Relaxed surfaces of Pd9Te4 (P21/c)

Miller indices refer to the conventional cell with roughly a = 7.5 Å, b = 13.9 Å, c = 8.8 Å, beta = 92.0°. A slab's termination, or an adsorbate's site, needn't be the most stable one. Unless it was free, the lattice is the bulk crystal's, which may come from another functional.

A (110) slab (72 Pd and 32 Te atoms), relaxed in r2SCAN with the first 40 atoms held:
104
Lattice="8.9555 0 0 0.2071 15.9623 0 0 0 27.2538" pbc="T T F"
Pd 5.62 10.242 11.302
Pd 8.079 3.611 11.367
Pd 2.912 14.379 11.484
Te 1.385 4.898 11.555
Te 5.863 5.206 11.719
Te 8.118 9.086 11.715
Te 1.363 0.844 11.922
Te 3.322 8.804 11.963
Te 0.798 12.692 12.237
Te 5.522 0.796 12.295
Pd 3.306 2.949 12.349
Te 5.276 12.725 12.255
Pd 5.882 7.776 12.594
Pd 3.601 6.079 12.684
Pd 7.44 14.301 12.776
Pd 1.114 7.365 12.93
Pd 7.541 11.343 13.095
Pd 6.1 3.199 13.401
Pd 8.021 1.096 13.485
Pd 1.379 10.33 13.473
Pd 7.784 5.632 13.781
Pd 1.142 14.866 13.769
Pd 3.063 12.763 13.853
Pd 1.622 4.619 14.159
Pd 8.049 8.597 14.324
Pd 1.723 1.661 14.477
Pd 5.562 9.883 14.57
Pd 3.281 8.186 14.66
Pd 5.856 13.014 14.905
Te 3.887 3.237 14.999
Te 8.364 3.271 15.017
Te 3.641 15.167 14.959
Te 5.84 7.158 15.291
Te 7.8 15.118 15.331
Te 1.044 6.876 15.539
Te 3.299 10.756 15.535
Te 7.777 11.064 15.699
Pd 6.251 1.584 15.77
Pd 1.084 12.351 15.887
Pd 3.543 5.721 15.952
Pd 2.225 3.238 7.471
Te 5.668 10.422 7.548
Pd 3.512 0.782 7.833
Te 4.867 3.034 7.824
Te 7.607 6.599 7.809
Te 8.821 2.185 7.921
Te 3.076 6.617 7.891
Pd 8.078 11.184 8.39
Pd 5.939 12.953 8.355
Pd 0.726 8.057 8.472
Pd 3.59 11.704 8.545
Pd 6.342 0.979 8.562
Pd 7.194 4.142 8.725
Pd 0.786 5.277 8.698
Te 3.564 14.321 8.794
Te 7.968 14.553 8.829
Pd 1.097 0.004 9.133
Pd 3.952 8.96 9.066
Te 1.459 10.444 9.109
Pd 6.991 8.79 9.213
Pd 5.434 6.488 9.405
Pd 1.196 13.104 9.421
Pd 3.501 4.513 9.607
Pd 1.388 2.651 10.029
Pd 2.366 7.02 10.377
Pd 5.696 14.836 10.417
Pd 3.591 0.898 10.486
Pd 5.523 2.824 10.547
Pd 7.565 12.603 10.609
Pd 7.859 0.713 10.784
Pd 8.076 6.525 10.799
Pd 2.941 11.382 11.294
Pd 6.221 4.58 15.96
Pd 1.086 9.437 16.455
Pd 1.303 15.25 16.47
Pd 1.598 3.359 16.645
Pd 3.64 13.138 16.707
Pd 3.466 1.127 16.837
Pd 5.571 15.064 16.768
Pd 6.796 8.943 16.877
Pd 7.775 13.311 17.224
Pd 5.661 11.45 17.647
Pd 7.966 2.858 17.832
Pd 3.728 9.474 17.848
Pd 2.172 7.173 18.04
Te 7.704 5.518 18.144
Pd 8.066 15.958 18.121
Pd 5.211 7.003 18.188
Te 1.195 1.409 18.425
Te 5.599 1.641 18.46
Pd 1.969 11.82 18.528
Pd 8.377 10.685 18.556
Pd 5.573 4.259 18.708
Pd 2.82 14.983 18.692
Pd 8.437 7.905 18.782
Pd 3.223 3.01 18.898
Pd 1.084 4.778 18.864
Te 0.341 13.778 19.333
Te 6.087 9.345 19.363
Te 1.556 9.364 19.445
Te 4.296 12.928 19.43
Pd 5.65 15.18 19.421
Te 3.495 5.54 19.706
Pd 6.938 12.725 19.783

A (001) slab (72 Pd and 32 Te atoms), relaxed in r2SCAN:
104
Lattice="7.5166 0 0 0 14.0832 0 0 0 30.9852" pbc="T T F"
Te 0.61 3.437 7.211
Pd 5.451 2.327 7.57
Te 3.324 10.408 7.606
Pd 3.572 13.189 7.628
Te 6.066 13.864 7.605
Pd 3.54 4.848 7.653
Pd 0.831 6.082 7.709
Te 5.693 6.973 7.844
Pd 2.685 1.918 8.046
Pd 3.037 7.742 8
Pd 5.82 11.28 8.13
Pd 0.094 8.726 8.383
Pd 1.209 11.704 8.456
Pd 6.402 4.604 9.023
Pd 0.069 1.84 9.342
Te 4.254 3.338 9.703
Pd 1.742 4.214 9.674
Pd 5.027 9.039 9.67
Te 1.949 13.987 9.683
Pd 4.591 0.631 9.912
Pd 4.219 6.159 10.035
Pd 3.814 11.88 10.018
Te 1.628 6.944 10.107
Pd 2.211 9.546 10.066
Pd 6.9 13.179 10.055
Te 7.192 10.507 10.344
Te 0.274 3.496 11.715
Pd 3.432 2.248 11.932
Pd 0.629 0.875 12.013
Pd 5.295 4.481 11.968
Te 5.967 7.071 12.018
Pd 3.442 7.919 12.022
Pd 2.485 5.088 12.325
Te 3.365 10.727 12.267
Pd 2.937 13.431 12.258
Te 5.591 0.039 12.371
Pd 5.781 9.728 12.526
Pd 7.434 12.169 12.664
Pd 1.113 9.443 12.783
Pd 6.275 2.38 13.738
Pd 7.439 5.173 13.809
Pd 1.589 2.734 14.006
Te 4.04 3.676 14.243
Pd 4.494 6.366 14.228
Te 1.827 7.101 14.193
Pd 4.922 12.081 14.22
Te 1.452 0.064 14.491
Pd 3.949 0.896 14.47
Pd 6.786 7.941 14.515
Pd 3.785 9.182 14.514
Pd 2.106 11.59 14.51
Te 7.122 10.574 14.834
Te 0.148 3.51 16.151
Pd 5.164 2.493 16.475
Pd 3.485 4.902 16.471
Pd 0.484 6.142 16.47
Pd 3.321 13.187 16.516
Te 5.818 14.019 16.494
Te 3.23 10.407 16.742
Pd 2.348 2.002 16.765
Te 5.443 6.983 16.792
Pd 2.776 7.718 16.757
Pd 5.681 11.349 16.979
Pd 7.347 8.91 17.176
Pd 0.995 11.704 17.247
Pd 6.157 4.64 18.202
Pd 7.352 1.914 18.321
Pd 1.489 4.355 18.46
Te 1.679 14.044 18.614
Pd 4.333 0.652 18.727
Te 3.905 3.357 18.718
Pd 4.785 8.995 18.66
Pd 3.828 6.164 18.963
Te 1.303 7.012 18.967
Pd 1.975 9.603 19.017
Pd 6.641 13.208 18.973
Pd 3.838 11.835 19.054
Te 6.996 10.587 19.271
Te 0.078 3.576 20.641
Pd 0.37 0.904 20.93
Pd 5.059 4.537 20.919
Te 5.642 7.139 20.878
Pd 3.051 7.925 20.95
Pd 3.455 2.204 20.967
Pd 2.679 13.452 21.074
Te 5.321 0.096 21.302
Pd 2.242 5.044 21.315
Pd 5.528 9.87 21.311
Te 3.016 10.746 21.282
Pd 7.201 12.243 21.643
Pd 0.868 9.479 21.963
Pd 6.061 2.38 22.529
Pd 7.176 5.357 22.602
Pd 1.45 2.803 22.855
Pd 4.585 12.166 22.939
Pd 4.232 6.341 22.985
Te 1.577 7.11 23.141
Pd 6.439 8.002 23.276
Pd 3.73 9.235 23.332
Te 1.203 0.219 23.38
Pd 3.698 0.894 23.358
Te 3.946 3.675 23.379
Pd 1.819 11.757 23.415
Te 6.66 10.646 23.774

A (10-1) slab (72 Pd and 32 Te atoms), relaxed in r2SCAN with the first 40 atoms held:
104
Lattice="11.5322 0 0 0 14.0832 0 0 0 25.7051" pbc="T T F"
Pd 9.802 4.92 10.622
Pd 9.95 13.212 10.84
Te 1.124 0.075 10.997
Pd 7.266 9.042 11.08
Te 9.778 10.388 11.056
Pd 3.452 12.217 11.081
Pd 7.564 0.667 11.387
Pd 10.049 7.709 11.401
Pd 10.346 2 11.707
Te 7.834 3.346 11.731
Pd 2.628 5.176 11.706
Te 4.956 7.117 11.791
Pd 7.662 6.17 11.948
Pd 5.396 4.538 12.239
Pd 7.81 11.961 12.166
Te 4.943 0.058 12.265
Pd 4.619 9.758 12.285
Pd 3.433 2.406 12.566
Pd 2.469 7.942 12.73
Te 1.994 10.581 12.705
Te 0.689 3.502 13
Pd 0.214 6.142 12.975
Pd 10.783 11.678 13.139
Pd 9.596 4.326 13.42
Te 9.272 14.026 13.44
Pd 6.405 2.122 13.539
Pd 8.819 9.545 13.466
Pd 6.553 7.913 13.758
Te 9.26 6.967 13.914
Pd 0.055 8.908 13.999
Te 6.381 10.737 13.974
Pd 3.87 12.083 13.998
Pd 4.167 6.374 14.304
Pd 6.652 13.416 14.318
Pd 10.763 1.866 14.624
Te 4.437 3.695 14.649
Pd 6.949 5.042 14.625
Te 1.559 14.008 14.708
Pd 4.265 0.871 14.865
Pd 4.413 9.164 15.083
Te 3.643 6.522 6.847
Te 7.088 3.818 7.217
Te 4.08 0.166 7.613
Pd 4.502 4.185 7.6
Te 1.313 10.615 7.699
Pd 6.188 6.422 7.785
Pd 1.83 7.983 7.997
Pd 2.404 2.265 8.066
Pd 4.503 8.697 8.18
Pd 7.232 8.962 8.29
Pd 3.623 11.607 8.359
Pd 10.718 12.071 8.453
Pd 1.67 13.455 8.548
Pd 5.858 1.924 8.645
Te 11.214 3.737 8.552
Pd 2.051 5.179 8.727
Pd 10.942 6.463 8.697
Te 8.423 14.036 8.823
Pd 11.066 1.062 9.107
Pd 8.757 2.579 9.195
Te 8.346 6.878 9.292
Pd 11.331 9.233 9.354
Pd 8.046 11.445 9.421
Pd 5.808 13.246 9.476
Pd 6.752 4.559 9.736
Te 5.557 10.53 9.728
Te 3.962 3.559 10.064
Pd 3.592 0.879 10.183
Pd 2.644 9.561 10.173
Pd 1.296 2.88 10.514
Te 1.164 7.169 10.508
Pd 0.719 11.597 10.654
Pd 1.964 2.486 15.051
Te 1.519 6.914 15.197
Pd 1.387 11.203 15.191
Pd 0.039 4.522 15.532
Pd 10.623 13.204 15.522
Te 10.253 10.525 15.641
Te 8.658 3.553 15.977
Pd 7.463 9.524 15.969
Pd 8.407 0.837 16.229
Pd 6.17 2.638 16.284
Pd 2.884 4.85 16.351
Te 5.869 7.205 16.413
Pd 5.459 11.505 16.51
Pd 3.15 13.021 16.598
Te 5.793 0.047 16.882
Pd 3.273 7.62 17.008
Pd 0.633 8.904 16.978
Pd 8.357 12.159 17.06
Pd 1.013 0.628 17.157
Te 3.001 10.347 17.153
Pd 3.497 2.012 17.253
Pd 10.593 2.476 17.346
Pd 6.984 5.121 17.415
Pd 9.712 5.386 17.525
Pd 0.279 11.819 17.639
Pd 0.853 6.1 17.709
Pd 8.027 7.661 17.92
Te 1.37 3.469 18.006
Pd 9.713 9.898 18.105
Te 10.135 13.918 18.092
Te 7.127 10.265 18.488
Te 10.572 7.561 18.858

A (011) slab (72 Pd and 32 Te atoms), relaxed in r2SCAN:
104
Lattice="7.5166 0 0 -0.2467 16.6877 0 0 0 31.2095" pbc="T T F"
Te 3.464 5.088 7.174
Pd 5.861 4.306 8.068
Pd 3.637 2.465 8.493
Pd 1.334 4.198 8.49
Pd 4.898 6.948 8.519
Pd 2.162 6.966 8.662
Te 6.125 1.807 8.87
Te 5.986 10.28 9.069
Te 7.289 6.221 9.343
Pd 3.568 9.386 9.405
Pd 7.069 12.69 9.764
Pd 3.826 4.732 9.974
Pd 5.24 16.259 10.149
Pd 2.716 0.275 10.309
Te 0.308 15.235 10.34
Pd 6.993 3.771 10.557
Te 2.041 2.845 10.673
Te 1.993 11.249 10.69
Pd 5.992 8.181 10.757
Pd 4.562 11.822 10.756
Pd 1.296 8.533 10.865
Te 3.509 7.097 11.003
Pd 4.721 2.28 11.212
Pd 0.083 1.06 11.368
Pd 3.415 14.324 11.396
Pd 6.996 10.652 11.615
Pd 0.035 6.085 12.108
Pd 3.867 9.496 12.205
Pd 0.687 13.218 12.209
Te 4.025 16.666 12.534
Pd 3.063 4.858 12.624
Pd 6.251 15.28 12.635
Te 5.695 4.229 12.948
Pd 1.538 15.824 12.857
Te 5.624 12.682 13.003
Pd 0.778 3.321 13.094
Te 7.213 8.553 13.198
Pd 2.954 12.011 13.208
Pd 5.016 6.992 13.436
Pd 2.172 7.542 13.469
Pd 3.719 2.218 13.811
Te 0.395 0.922 14.224
Pd -0.047 11.248 14.32
Pd 3.987 14.484 14.262
Te 3.345 9.734 14.715
Te 1.471 13.823 14.727
Te 1.559 5.358 14.801
Pd 5.429 0.2 15.041
Pd 6.402 2.96 15.326
Pd 4.091 4.658 15.26
Pd 5.799 9.068 15.454
Pd 4.911 11.926 15.637
Pd 2.358 16.647 15.572
Pd 1.717 2.817 15.756
Pd 3.426 7.227 15.95
Pd 1.114 8.926 15.883
Pd 2.087 11.685 16.168
Te 5.958 6.528 16.409
Te 4.171 2.151 16.495
Te 5.799 14.75 16.483
Pd 0.047 0.638 16.89
Pd 3.283 14.089 16.947
Te 7.121 10.964 16.985
Pd 3.798 9.667 17.398
Pd 5.345 4.343 17.741
Pd 2.501 4.893 17.773
Te 0.304 3.332 18.011
Pd 4.316 16.562 18.002
Pd 6.738 8.564 18.115
Te 1.646 15.891 18.207
Te 1.822 7.656 18.261
Pd 5.732 12.749 18.352
Pd 4.454 7.028 18.585
Pd 1.019 13.293 18.574
Te 3.245 11.907 18.675
Pd 3.65 2.389 19.004
Pd 6.583 15.355 19
Pd -0.035 5.8 19.102
Pd 0.52 1.233 19.595
Pd -0.083 10.825 19.841
Pd 3.855 14.249 19.813
Pd 2.795 9.605 19.998
Te 4.007 4.788 20.206
Pd 6.221 3.352 20.344
Pd 2.955 0.064 20.454
Te 5.524 0.636 20.519
Pd 1.524 3.704 20.453
Te 5.476 9.04 20.537
Pd 0.524 8.114 20.653
Pd 4.801 11.611 20.9
Te 6.962 13.338 20.869
Pd 2.029 12.314 21.06
Pd 3.69 7.153 21.235
Pd 0.201 15.883 21.445
Pd 3.948 2.499 21.805
Te 0.228 5.665 21.867
Te 1.53 1.605 22.14
Te 1.391 10.078 22.339
Pd 5.354 4.92 22.548
Pd 2.619 4.937 22.69
Pd 6.182 7.687 22.72
Pd 3.879 9.42 22.716
Pd 1.656 7.579 23.142
Te 4.053 6.797 24.036
